Relaxed surfaces of IrFe2 (I4/mmm)

Miller indices refer to the conventional cell with roughly a = 3.0 Å, c = 8.8 Å. A slab's termination, or an adsorbate's site, needn't be the most stable one. Unless it was free, the lattice is the bulk crystal's, which may come from another functional.

A (103) slab with N added as an adsorbate (30 Fe, 15 Ir and 1 N atoms, net moment 104.4 μB), relaxed in r2SCAN with the first 27 atoms held:
46
Lattice="-4.3917 6.3156 0 -4.3917 -6.3156 0 0 0 22.7933" pbc="T T F"
Fe -4.392 -4.125 5.879
Fe -7.319 0.082 5.924
Fe -4.392 0.082 5.924
Fe -1.464 0.082 5.924
Fe -5.856 2.191 5.879
Fe -2.928 2.191 5.879
Ir -5.856 -2.003 6.045
Ir -2.928 -2.003 6.045
Ir -4.392 4.313 6.045
Fe -4.392 -6.208 7.999
Ir -5.856 -4.1 8.025
Ir -2.928 -4.1 8.025
Fe -5.856 0.107 7.999
Fe -2.928 0.107 7.999
Ir -4.392 2.216 8.025
Fe -7.319 -1.944 8.08
Fe -4.392 -1.944 8.08
Fe -1.464 -1.944 8.08
Fe -5.856 -1.926 10.133
Fe -2.928 -1.926 10.133
Ir -7.319 0.208 10.147
Ir -4.392 0.208 10.147
Ir -1.464 0.208 10.147
Fe -4.392 4.39 10.133
Fe -4.392 -3.974 10.16
Fe -5.856 2.342 10.16
Fe -2.928 2.342 10.16
Fe -5.835 -3.965 12.228
Fe -2.928 -3.945 12.169
Fe -4.412 2.35 12.228
Fe -4.363 -6.014 12.267
Ir -7.319 -1.841 12.281
Ir -4.397 -1.782 12.28
Ir -1.458 -1.782 12.28
Fe -5.885 0.302 12.267
Fe -2.928 0.322 12.286
Ir -4.291 -3.838 14.241
Ir -5.956 2.478 14.241
Ir -2.928 2.282 14.281
Fe -5.898 -1.873 14.422
Fe -7.319 0.277 14.351
Fe -4.722 0.312 14.402
Fe -1.134 0.312 14.402
Fe -4.349 4.443 14.422
Fe -2.928 -1.636 14.463
N -2.928 0.363 14.865

A (103) slab with N added as an adsorbate (30 Fe, 15 Ir and 1 N atoms, net moment 104 μB), relaxed in r2SCAN with the first 27 atoms held:
46
Lattice="-4.3917 6.3156 0 -4.3917 -6.3156 0 0 0 22.7933" pbc="T T F"
Fe -4.392 -4.125 5.879
Fe -7.319 0.082 5.924
Fe -4.392 0.082 5.924
Fe -1.464 0.082 5.924
Fe -5.856 2.191 5.879
Fe -2.928 2.191 5.879
Ir -5.856 -2.003 6.045
Ir -2.928 -2.003 6.045
Ir -4.392 4.313 6.045
Fe -4.392 -6.208 7.999
Ir -5.856 -4.1 8.025
Ir -2.928 -4.1 8.025
Fe -5.856 0.107 7.999
Fe -2.928 0.107 7.999
Ir -4.392 2.216 8.025
Fe -7.319 -1.944 8.08
Fe -4.392 -1.944 8.08
Fe -1.464 -1.944 8.08
Fe -5.856 -1.926 10.133
Fe -2.928 -1.926 10.133
Ir -7.319 0.208 10.147
Ir -4.392 0.208 10.147
Ir -1.464 0.208 10.147
Fe -4.392 4.39 10.133
Fe -4.392 -3.974 10.16
Fe -5.856 2.342 10.16
Fe -2.928 2.342 10.16
Fe -5.846 -3.965 12.19
Fe -2.928 -3.953 12.205
Ir -7.319 -1.818 12.243
Fe -4.401 2.351 12.19
Fe -4.378 -6.01 12.3
Ir -4.404 -1.803 12.272
Ir -1.451 -1.803 12.272
Fe -5.869 0.306 12.3
Fe -2.928 0.309 12.294
Ir -4.399 -3.848 14.233
Ir -2.928 2.407 14.203
Ir -5.848 2.468 14.233
Fe -4.379 0.356 14.346
Fe -1.477 0.356 14.346
Fe -2.928 -1.743 14.397
Fe -5.864 -1.724 14.465
Fe -7.319 0.449 14.461
Fe -4.383 4.592 14.465
N -7.319 -1.102 15.4

A (103) slab with O added as an adsorbate (30 Fe, 15 Ir and 1 O atoms, net moment 105.7 μB), relaxed in r2SCAN with the first 27 atoms held:
46
Lattice="-4.3917 6.3156 0 -4.3917 -6.3156 0 0 0 22.7933" pbc="T T F"
Fe -4.392 -4.125 5.879
Fe -7.319 0.082 5.924
Fe -4.392 0.082 5.924
Fe -1.464 0.082 5.924
Fe -5.856 2.191 5.879
Fe -2.928 2.191 5.879
Ir -5.856 -2.003 6.045
Ir -2.928 -2.003 6.045
Ir -4.392 4.313 6.045
Fe -4.392 -6.208 7.999
Ir -5.856 -4.1 8.025
Ir -2.928 -4.1 8.025
Fe -5.856 0.107 7.999
Fe -2.928 0.107 7.999
Ir -4.392 2.216 8.025
Fe -7.319 -1.944 8.08
Fe -4.392 -1.944 8.08
Fe -1.464 -1.944 8.08
Fe -5.856 -1.926 10.133
Fe -2.928 -1.926 10.133
Ir -7.319 0.208 10.147
Ir -4.392 0.208 10.147
Ir -1.464 0.208 10.147
Fe -4.392 4.39 10.133
Fe -4.392 -3.974 10.16
Fe -5.856 2.342 10.16
Fe -2.928 2.342 10.16
Fe -5.844 -3.963 12.187
Fe -2.928 -3.95 12.207
Fe -4.403 2.352 12.187
Fe -4.373 -6.013 12.301
Ir -7.319 -1.815 12.259
Ir -4.407 -1.798 12.273
Ir -1.448 -1.798 12.273
Fe -5.874 0.302 12.301
Fe -2.928 0.304 12.283
Ir -4.4 -3.875 14.232
Ir -5.847 2.441 14.232
Ir -2.928 2.38 14.194
Fe -4.371 0.339 14.328
Fe -1.484 0.339 14.328
Fe -2.928 -1.771 14.392
Fe -5.84 -1.76 14.492
Fe -7.319 0.426 14.516
Fe -4.407 4.556 14.492
O -7.319 -1.163 15.542

A (103) slab with O added as an adsorbate (30 Fe, 15 Ir and 1 O atoms, net moment 105.5 μB), relaxed in r2SCAN with the first 27 atoms held:
46
Lattice="-4.3917 6.3156 0 -4.3917 -6.3156 0 0 0 22.7933" pbc="T T F"
Fe -4.392 -4.125 5.879
Fe -7.319 0.082 5.924
Fe -4.392 0.082 5.924
Fe -1.464 0.082 5.924
Fe -5.856 2.191 5.879
Fe -2.928 2.191 5.879
Ir -5.856 -2.003 6.045
Ir -2.928 -2.003 6.045
Ir -4.392 4.313 6.045
Fe -4.392 -6.208 7.999
Ir -5.856 -4.1 8.025
Ir -2.928 -4.1 8.025
Fe -5.856 0.107 7.999
Fe -2.928 0.107 7.999
Ir -4.392 2.216 8.025
Fe -7.319 -1.944 8.08
Fe -4.392 -1.944 8.08
Fe -1.464 -1.944 8.08
Fe -5.856 -1.926 10.133
Fe -2.928 -1.926 10.133
Ir -7.319 0.208 10.147
Ir -4.392 0.208 10.147
Ir -1.464 0.208 10.147
Fe -4.392 4.39 10.133
Fe -4.392 -3.974 10.16
Fe -5.856 2.342 10.16
Fe -2.928 2.342 10.16
Fe -5.846 -3.961 12.188
Fe -2.928 -3.964 12.2
Fe -4.401 2.355 12.188
Fe -4.404 -6.014 12.3
Ir -7.319 -1.799 12.257
Ir -4.374 -1.798 12.276
Ir -1.482 -1.798 12.276
Fe -5.843 0.301 12.3
Fe -2.928 0.318 12.288
Ir -4.39 -3.921 14.227
Ir -5.857 2.394 14.227
Ir -2.928 2.481 14.2
Fe -7.319 0.32 14.346
Fe -5.857 -1.778 14.379
Fe -4.39 4.537 14.379
Fe -2.928 -1.867 14.549
Fe -4.401 0.326 14.469
Fe -1.454 0.326 14.469
O -2.928 -0.257 15.532

A (103) slab (30 Fe and 15 Ir atoms, net moment 105 μB), relaxed in r2SCAN with the first 27 atoms held:
45
Lattice="-4.3917 6.3156 0 -4.3917 -6.3156 0 0 0 22.7933" pbc="T T F"
Fe -4.392 -4.125 5.879
Fe -7.319 0.082 5.924
Fe -4.392 0.082 5.924
Fe -1.464 0.082 5.924
Fe -5.856 2.191 5.879
Fe -2.928 2.191 5.879
Ir -5.856 -2.003 6.045
Ir -2.928 -2.003 6.045
Ir -4.392 4.313 6.045
Fe -4.392 -6.208 7.999
Ir -5.856 -4.1 8.025
Ir -2.928 -4.1 8.025
Fe -5.856 0.107 7.999
Fe -2.928 0.107 7.999
Ir -4.392 2.216 8.025
Fe -7.319 -1.944 8.08
Fe -4.392 -1.944 8.08
Fe -1.464 -1.944 8.08
Fe -5.856 -1.926 10.133
Fe -2.928 -1.926 10.133
Ir -7.319 0.208 10.147
Ir -4.392 0.208 10.147
Ir -1.464 0.208 10.147
Fe -4.392 4.39 10.133
Fe -4.392 -3.974 10.16
Fe -5.856 2.342 10.16
Fe -2.928 2.342 10.16
Fe -5.856 -3.958 12.211
Fe -2.928 -3.958 12.212
Fe -4.392 2.358 12.211
Fe -4.392 -6.009 12.292
Ir -7.319 -1.801 12.268
Ir -4.392 -1.802 12.266
Ir -1.464 -1.802 12.266
Fe -5.856 0.307 12.292
Fe -2.928 0.307 12.292
Ir -4.394 -3.903 14.246
Ir -5.853 2.412 14.246
Ir -2.928 2.415 14.246
Fe -5.855 -1.778 14.411
Fe -2.928 -1.781 14.409
Fe -7.319 0.331 14.37
Fe -4.391 0.328 14.366
Fe -1.465 0.328 14.366
Fe -4.392 4.537 14.411
